Relaxed structures from a DFT study of the etch step (*O)3SiH + HF(g) + H2O(g) → (*O)2SiHF + *OH + H2O(g) (HF breaking the Si-O back bond, with H2O as the proton's relay) on α-cristobalite SiO2(101) with 4.9 single silanols per nm²

They can include metastable forms, forms that only their symmetry keeps from distorting, and reference structures, such as a clean host or a free molecule. Many lattices were held, and may come from another functional. Learned potentials proposed many of the starting structures, and made any amorphous part.

A slab (1 F, 17 H, 63 O and 32 Si atoms), relaxed in r2SCAN+rVV10 with the first 40 atoms held:
113
Lattice="12.8567 0 0 -2.0524 12.6918 0 0 0 25" pbc="T T F"
H 7.08 2.814 6
H 3.353 5.987 6
H -0.375 9.16 6
H 8.755 12.333 6
H 1.73 0.184 6.474
H 10.859 3.357 6.474
H 7.132 6.53 6.474
H 3.405 9.703 6.474
O 5.86 1.102 7.332
O 2.133 4.275 7.332
O 11.262 7.448 7.332
O 7.535 10.621 7.332
Si 6.589 2.542 7.355
Si 2.862 5.715 7.355
Si -0.866 8.888 7.355
Si 8.264 12.061 7.355
Si 2.254 0.295 7.843
O 9.267 0.518 7.774
Si 11.383 3.467 7.843
O 5.539 3.691 7.774
Si 7.656 6.64 7.843
O 1.812 6.864 7.774
Si 3.929 9.813 7.843
O 10.941 10.037 7.774
O 0 2.816 7.898
O 9.129 5.989 7.898
O 5.402 9.162 7.898
O 1.675 12.335 7.898
Si 5.232 0.017 8.345
O 2.383 1.84 8.29
Si 1.505 3.19 8.345
O 11.512 5.013 8.29
Si 10.634 6.363 8.345
O 7.785 8.186 8.29
Si 6.907 9.536 8.345
O 4.058 11.358 8.29
O 7.806 2.577 8.414
O 4.078 5.75 8.414
O 0.351 8.923 8.414
O 9.481 12.096 8.414
Si 9.105 1.719 8.849
O 10.407 2.673 8.867
Si 5.378 4.892 8.853
O 6.679 5.848 8.863
Si 1.65 8.066 8.856
O 2.954 9.021 8.864
Si 10.78 11.239 8.853
O -0.771 12.192 8.864
O 5.292 0.635 9.841
O 1.518 3.853 9.813
O 10.641 7.027 9.816
O 6.947 10.146 9.83
O 8.9 1.119 10.345
O 5.191 4.296 10.343
O 1.446 7.513 10.36
O 10.581 10.682 10.354
H 5.325 11.946 10.869
O -0.003 2.246 11.221
Si 0.81 3.648 11.242
O 9.037 5.512 11.232
Si 9.921 6.869 11.247
Si 4.556 0.493 11.269
O 5.448 8.55 11.35
Si 6.211 9.974 11.262
O 1.753 11.755 11.314
O 5.125 11.17 11.408
O 3.475 1.689 11.461
O -0.193 4.876 11.543
O 8.971 8.133 11.554
Si 9.377 1.482 11.86
Si 5.627 4.526 11.889
Si 1.897 7.729 11.903
Si 11.039 10.946 11.887
O 9.546 3.075 12.051
O -0.345 10.342 12.139
O 10.814 0.833 12.183
O 7.103 3.922 12.173
O 5.726 6.091 12.244
O 3.357 7.102 12.156
O -1.704 12.523 12.22
Si 8.643 4.388 12.335
O 2.009 9.296 12.286
O 5.64 0.696 12.444
Si 12.372 1.203 12.374
O 1.96 3.658 12.383
O 11.072 6.824 12.386
Si 4.904 7.471 12.438
O 7.365 10.07 12.394
Si 1.205 10.687 12.407
Si 3.272 2.754 12.676
Si -0.452 5.965 12.718
Si 8.695 9.216 12.735
O 4.562 3.723 12.81
O 0.812 6.966 12.836
O 8.282 0.856 12.858
O 9.97 10.21 12.851
Si 6.829 0.682 13.53
O -0.22 1.888 13.829
O 8.92 4.969 13.828
O 5.061 8.044 13.94
O 1.405 11.363 13.883
H 0.696 1.843 14.144
O 2.92 1.959 14.057
H 9.846 4.967 14.117
O -0.814 5.201 14.112
O 8.354 8.462 14.136
H 3.252 1.059 14.167
H 5.95 8.267 14.245
H -0.42 4.334 14.267
H 8.793 7.628 14.33
F 4.718 11.982 14.289
H 2.167 11.06 14.389
H 6.594 1.733 14.521

A slab (1 F, 17 H, 63 O and 32 Si atoms), relaxed in r2SCAN+rVV10 with the first 40 atoms held:
113
Lattice="12.8567 0 0 -2.0524 12.6918 0 0 0 25" pbc="T T F"
H 7.08 2.814 6
H 3.353 5.987 6
H -0.375 9.16 6
H 8.755 12.333 6
H 1.73 0.184 6.474
H 10.859 3.357 6.474
H 7.132 6.53 6.474
H 3.405 9.703 6.474
O 5.86 1.102 7.332
O 2.133 4.275 7.332
O 11.262 7.448 7.332
O 7.535 10.621 7.332
Si 6.589 2.542 7.355
Si 2.862 5.715 7.355
Si -0.866 8.888 7.355
Si 8.264 12.061 7.355
Si 2.254 0.295 7.843
O 9.267 0.518 7.774
Si 11.383 3.467 7.843
O 5.539 3.691 7.774
Si 7.656 6.64 7.843
O 1.812 6.864 7.774
Si 3.929 9.813 7.843
O 10.941 10.037 7.774
O 0 2.816 7.898
O 9.129 5.989 7.898
O 5.402 9.162 7.898
O 1.675 12.335 7.898
Si 5.232 0.017 8.345
O 2.383 1.84 8.29
Si 1.505 3.19 8.345
O 11.512 5.013 8.29
Si 10.634 6.363 8.345
O 7.785 8.186 8.29
Si 6.907 9.536 8.345
O 4.058 11.358 8.29
O 7.806 2.577 8.414
O 4.078 5.75 8.414
O 0.351 8.923 8.414
O 9.481 12.096 8.414
Si 10.781 11.241 8.849
Si 9.106 1.718 8.853
O 10.407 2.675 8.862
Si 5.377 4.89 8.856
O 6.681 5.843 8.865
Si 1.648 8.066 8.854
O 2.956 9.025 8.878
O -0.768 12.19 8.865
O 5.286 0.644 9.833
O 1.539 3.842 9.816
O 10.633 6.998 9.829
O 6.909 10.145 9.836
O 8.92 1.127 10.343
O 5.166 4.306 10.35
O 10.59 10.679 10.348
O 1.424 7.52 10.357
O 0.05 2.171 11.187
Si 0.848 3.579 11.244
O 5.649 8.277 11.223
H 4.222 10.654 11.213
Si 4.614 0.407 11.273
O 9.129 5.418 11.297
Si 9.975 6.8 11.291
Si 6.267 9.786 11.275
O 1.962 11.588 11.284
O 3.44 1.493 11.524
O -0.162 4.787 11.577
O 9.008 8.045 11.631
O 5.06 10.807 11.667
Si 9.416 1.395 11.861
Si 5.644 4.395 11.897
Si 1.94 7.653 11.887
Si -1.763 10.914 11.869
O 3.422 7.036 12.009
O -0.273 10.307 12.049
O 10.867 0.742 12.126
O 7.135 3.797 12.069
O 9.579 2.976 12.15
O -1.63 12.48 12.244
Si 12.41 1.145 12.349
O 5.703 0.618 12.435
O 2.01 3.56 12.373
Si 8.653 4.287 12.362
O 5.716 5.918 12.418
O 11.166 6.774 12.387
Si 4.971 7.341 12.368
O 2.068 9.207 12.351
O 7.411 9.955 12.398
Si 1.266 10.609 12.387
Si 3.279 2.612 12.698
Si -0.39 5.886 12.748
O 4.611 3.523 12.789
O 0.905 6.861 12.839
Si 8.778 9.164 12.791
O 10.047 10.169 12.839
O 8.357 0.692 12.854
Si 6.897 0.591 13.515
O -0.223 1.865 13.797
O 5.186 8.016 13.832
O 1.393 11.343 13.844
O 8.745 4.848 13.876
H 4.989 8.951 13.942
H 0.678 1.811 14.149
O 2.915 1.862 14.1
H 3.155 0.929 14.176
H -0.468 4.215 14.238
O -0.715 5.145 14.154
H 9.614 5.086 14.222
O 8.652 8.518 14.264
H 2.21 11.187 14.331
F 4.713 11.907 14.311
H 6.693 1.663 14.489
H 7.839 8.044 14.469

A slab (1 F, 17 H, 63 O and 32 Si atoms), relaxed in r2SCAN+rVV10 with the first 40 atoms held:
113
Lattice="12.8567 0 0 -2.0524 12.6918 0 0 0 25" pbc="T T F"
H 7.08 2.814 6
H 3.353 5.987 6
H -0.375 9.16 6
H 8.755 12.333 6
H 1.73 0.184 6.474
H 10.859 3.357 6.474
H 7.132 6.53 6.474
H 3.405 9.703 6.474
O 5.86 1.102 7.332
O 2.133 4.275 7.332
O 11.262 7.448 7.332
O 7.535 10.621 7.332
Si 6.589 2.542 7.355
Si 2.862 5.715 7.355
Si -0.866 8.888 7.355
Si 8.264 12.061 7.355
Si 2.254 0.294 7.843
O 9.266 0.518 7.774
Si 11.383 3.467 7.843
O 5.539 3.691 7.774
Si 7.656 6.64 7.843
O 1.812 6.864 7.774
Si 3.929 9.813 7.843
O 10.942 10.037 7.774
O 0 2.816 7.898
O 9.129 5.989 7.898
O 5.402 9.162 7.898
O 1.675 12.335 7.898
Si 5.232 0.017 8.345
O 2.383 1.84 8.29
Si 1.505 3.19 8.345
O 11.512 5.013 8.29
Si 10.634 6.363 8.345
O 7.785 8.186 8.29
Si 6.907 9.536 8.345
O 4.058 11.358 8.29
O 7.806 2.577 8.414
O 4.078 5.75 8.414
O 0.351 8.923 8.414
O 9.48 12.096 8.414
Si 10.777 11.239 8.849
Si 9.107 1.718 8.852
O 10.408 2.676 8.864
Si 5.379 4.891 8.857
O 6.681 5.845 8.865
Si 1.65 8.068 8.854
O 2.957 9.018 8.868
O -0.77 12.188 8.869
O 5.273 0.642 9.833
O 1.536 3.838 9.82
O 10.668 7.013 9.82
O 6.893 10.172 9.828
O 10.549 10.673 10.344
O 8.934 1.139 10.35
O 5.193 4.309 10.357
O 1.434 7.525 10.362
O 0.07 2.166 11.22
O 9.106 5.44 11.225
O 5.67 8.302 11.24
Si 4.594 0.433 11.271
Si 0.852 3.584 11.252
Si 9.975 6.807 11.256
Si 6.247 9.827 11.264
O 1.832 11.672 11.33
O 3.466 1.577 11.5
O -0.172 4.788 11.575
O 9.009 8.051 11.583
O 5.042 10.87 11.562
Si 9.426 1.441 11.86
Si 5.658 4.435 11.906
Si 1.93 7.686 11.896
Si 11.054 10.885 11.866
O -0.328 10.244 12.032
O 9.613 3.028 12.115
O 7.152 3.848 12.128
O 3.415 7.086 12.058
O 10.863 0.774 12.166
O -1.658 12.448 12.248
Si 8.684 4.331 12.332
O 5.688 0.641 12.436
Si 12.419 1.135 12.373
O 2.011 3.602 12.388
O 5.725 5.963 12.399
O 11.134 6.768 12.389
Si 4.968 7.386 12.384
O 2.015 9.236 12.368
O 7.412 9.986 12.382
Si 1.198 10.627 12.386
H 4.636 10.748 12.431
Si 3.294 2.662 12.695
Si -0.402 5.897 12.734
O 4.62 3.58 12.811
O 0.885 6.875 12.834
Si 8.738 9.143 12.75
O 8.34 0.819 12.872
O 10.016 10.137 12.855
Si 6.884 0.615 13.51
O -0.181 1.826 13.829
O 8.906 4.953 13.822
O 5.064 8.136 13.819
O 1.339 11.387 13.831
H 0.739 1.794 14.136
O 2.929 1.889 14.087
H 9.82 4.932 14.144
O -0.758 5.161 14.144
H 3.23 0.974 14.171
H 5.947 8.295 14.178
O 8.401 8.407 14.161
F 4.802 11.86 14.182
H -0.39 4.281 14.292
H 8.77 7.532 14.318
H 6.629 1.597 14.563
H 1.31 10.846 14.624

A slab (1 F, 17 H, 63 O and 32 Si atoms), relaxed in r2SCAN+rVV10 with the first 40 atoms held:
113
Lattice="12.8567 0 0 -2.0524 12.6918 0 0 0 25" pbc="T T F"
H 7.08 2.814 6
H 3.353 5.987 6
H -0.375 9.16 6
H 8.755 12.333 6
H 1.73 0.184 6.474
H 10.859 3.357 6.474
H 7.132 6.53 6.474
H 3.405 9.703 6.474
O 5.86 1.102 7.332
O 2.133 4.275 7.332
O 11.262 7.448 7.332
O 7.535 10.621 7.332
Si 6.589 2.542 7.355
Si 2.862 5.715 7.355
Si -0.866 8.888 7.355
Si 8.264 12.061 7.355
Si 2.254 0.295 7.843
O 9.267 0.518 7.774
Si 11.383 3.467 7.843
O 5.539 3.691 7.774
Si 7.656 6.64 7.843
O 1.812 6.864 7.774
Si 3.929 9.813 7.843
O 10.941 10.037 7.774
O 0 2.816 7.898
O 9.129 5.989 7.898
O 5.402 9.162 7.898
O 1.675 12.335 7.898
Si 5.232 0.017 8.345
O 2.383 1.84 8.29
Si 1.505 3.19 8.345
O 11.512 5.013 8.29
Si 10.634 6.363 8.345
O 7.785 8.186 8.29
Si 6.907 9.536 8.345
O 4.058 11.358 8.29
O 7.806 2.577 8.414
O 4.078 5.75 8.414
O 0.351 8.923 8.414
O 9.481 12.096 8.414
Si 10.771 11.238 8.849
Si 9.109 1.72 8.85
O 10.41 2.678 8.859
Si 5.378 4.891 8.853
O 6.678 5.849 8.863
Si 1.649 8.063 8.854
O 2.952 9.021 8.87
O -0.772 12.182 8.869
O 1.564 3.86 9.808
O 10.708 7.044 9.802
O 6.902 10.163 9.838
O 5.244 0.58 9.866
O 5.198 4.291 10.344
O 1.448 7.472 10.347
O 10.47 10.687 10.337
O 8.964 1.156 10.355
O 9.1 5.491 11.149
O 0.219 2.125 11.211
Si 10.001 6.828 11.225
Si 4.54 0.337 11.297
Si 0.922 3.582 11.252
O 5.486 8.489 11.284
Si 6.268 9.911 11.299
O 1.628 11.647 11.256
O 3.581 1.599 11.602
O -0.159 4.731 11.588
O 9.051 8.079 11.557
O 5.279 11.123 11.694
Si 9.519 1.521 11.829
Si 5.709 4.492 11.87
Si 1.904 7.652 11.891
O -0.434 10.104 11.948
Si 10.999 10.852 11.854
O 9.714 3.121 12.007
O 10.953 0.839 12.134
O 7.2 3.909 12.084
O 3.392 7.082 12.122
O 5.779 6.057 12.25
O -1.619 12.401 12.249
Si 8.732 4.376 12.267
O 1.928 9.212 12.31
Si 1.06 10.57 12.325
Si 12.52 1.124 12.363
O 2.092 3.647 12.371
O 11.141 6.734 12.371
Si 4.943 7.431 12.395
O 7.421 9.931 12.43
O 5.614 0.217 12.511
Si 3.381 2.739 12.737
Si -0.409 5.852 12.73
O 4.69 3.679 12.834
O 0.874 6.83 12.834
Si 8.755 9.1 12.775
O 8.41 0.975 12.86
O 9.978 10.154 12.895
Si 4.425 11.611 12.977
H 3.565 10.526 13.425
H 8.668 0.697 13.741
O -0.082 1.815 13.819
O 8.972 5.006 13.755
O 1.105 11.325 13.775
O 5.11 8.049 13.884
H 0.839 1.806 14.128
H 9.887 4.968 14.074
O -0.787 5.122 14.139
O 2.988 2.029 14.155
H 8.748 7.379 14.22
H 6.008 8.16 14.22
O 8.456 8.297 14.155
H 3.396 1.173 14.332
H -0.426 4.239 14.286
F 5.274 11.923 14.287
H 1.01 10.773 14.556
